Relaxed structures: GaAs/In0.5625Al0.3125Ga0.125P on In0.625Al0.375P(001)

Each layer is strained to the substrate's lattice, and an alloy is one quasirandom cell.

Bulk In0.5625Al0.3125Ga0.125P, strained in its (001) plane (5 Al, 2 Ga, 9 In and 16 P atoms), relaxed in r2SCAN+rVV10:
32
Lattice="8.0992 0 0 0 8.0992 0 0 0 11.3019" pbc="T T T"
In 4.104 0.023 0.736
In 8.038 0.024 0.734
Ga 4.102 4.033 0.736
In 8.045 4.029 0.732
P 2.131 4.036 2.033
P 2.021 0.006 2.147
P 5.964 4.051 2.232
P 6.07 0.004 2.346
In 2.06 2.058 3.585
Ga 6.035 2.06 3.59
In 2.064 6.035 3.589
Al 6.04 6.046 3.595
P 7.999 2.135 4.919
P 7.991 5.963 4.945
P 4.147 2.025 5.035
P 4.165 6.074 5.061
Al 4.099 0.016 6.34
In 8.044 0.015 6.33
Al 4.098 4.033 6.33
Al 8.047 4.033 6.321
P 2.023 4.043 7.533
P 2.132 -0.001 7.65
P 6.073 3.948 7.678
P 5.957 0.101 7.796
In 2.062 2.061 9.128
Al 6.043 2.062 9.137
In 2.068 6.033 9.121
In 6.043 6.037 9.128
P 7.992 2.027 10.478
P 4.163 2.138 10.595
P 8.097 6.077 10.567
P 4.067 5.966 10.684

A superlattice of the two layers (6 Al, 24 As, 28 Ga, 14 In and 24 P atoms), relaxed in r2SCAN:
96
Lattice="8.0992 0 0 0 8.0992 0 0 0 33.6968" pbc="T T T"
Ga 4.086 4.054 0.74
Ga 8.059 4.054 0.713
Ga 4.086 8.094 0.721
Ga 8.061 8.095 0.695
As 2.018 0 2.062
As 2.017 4.05 2.076
As 6.081 8.095 2.142
As 6.08 4.053 2.158
Ga 2.02 2.024 3.475
Ga 6.078 2.023 3.522
Ga 2.02 6.076 3.476
Ga 6.078 6.076 3.528
As 0.011 2.023 4.896
As 4.038 2.023 4.889
As 0.012 6.076 4.898
As 4.037 6.077 4.891
Ga 0.006 0.001 6.289
Ga 4.042 0.001 6.286
Ga 0.007 4.05 6.287
Ga 4.042 4.049 6.284
As 2.024 0.001 7.684
As 6.074 0 7.674
As 2.024 4.05 7.686
As 6.075 4.05 7.676
Ga 2.023 2.023 9.075
Ga 6.076 2.023 9.073
Ga 2.023 6.077 9.075
Ga 6.076 6.077 9.073
As 0.002 2.018 10.473
As 4.047 2.023 10.461
As 0.002 6.082 10.473
As 4.047 6.077 10.461
Ga 4.045 4.049 11.847
Ga 0.005 0.001 11.889
Ga 4.046 0 11.857
Ga 0.005 4.05 11.855
As 6.072 4.049 13.224
As 2.046 0 13.286
As 6.055 0.002 13.258
As 2.029 4.05 13.253
Ga 6.057 2.041 14.633
Ga 6.056 6.059 14.629
Ga 2.048 2.041 14.672
Ga 2.048 6.059 14.674
As 8.081 2.023 15.993
As 8.077 6.078 15.987
As 4.075 2.114 16.076
As 4.078 5.987 16.072
Ga 4.093 4.053 17.576
In 8.053 4.053 17.599
In 4.094 8.097 17.603
In 8.045 8.098 17.611
P 2.139 4.062 18.895
P 2.023 8.085 19.025
P 5.957 4.057 19.074
P 6.065 8.097 19.205
In 2.063 2.062 20.428
Ga 6.032 2.06 20.439
In 2.067 6.034 20.476
Al 6.035 6.044 20.454
P 8 2.139 21.763
P 7.983 5.961 21.806
P 4.146 2.027 21.885
P 4.172 6.073 21.929
Al 4.099 0.019 23.193
In 8.042 0.019 23.18
Al 4.097 4.031 23.184
Al 8.045 4.03 23.173
P 2.023 4.042 24.381
P 2.132 0 24.499
P 6.072 3.945 24.525
P 5.955 0.102 24.646
In 2.065 2.062 25.976
Al 6.042 2.064 25.981
In 2.071 6.03 25.97
In 6.043 6.034 25.971
P 7.99 2.029 27.312
P 4.167 2.144 27.44
P 8.096 6.075 27.407
P 4.071 5.958 27.535
In 4.108 0.025 28.869
In 8.032 0.028 28.863
Ga 4.107 4.027 28.9
In 8.043 4.026 28.87
P 2.12 4.022 30.179
P 2.019 0.02 30.262
P 5.984 4.045 30.395
P 6.071 0.006 30.481
In 2.04 2.045 31.734
Ga 6.056 2.044 31.748
In 2.041 6.049 31.688
Al 6.057 6.059 31.732
P 8.001 2.043 33.118
P 4.14 6.069 33.132
P 8.007 6.053 33.095
P 4.145 2.03 33.154
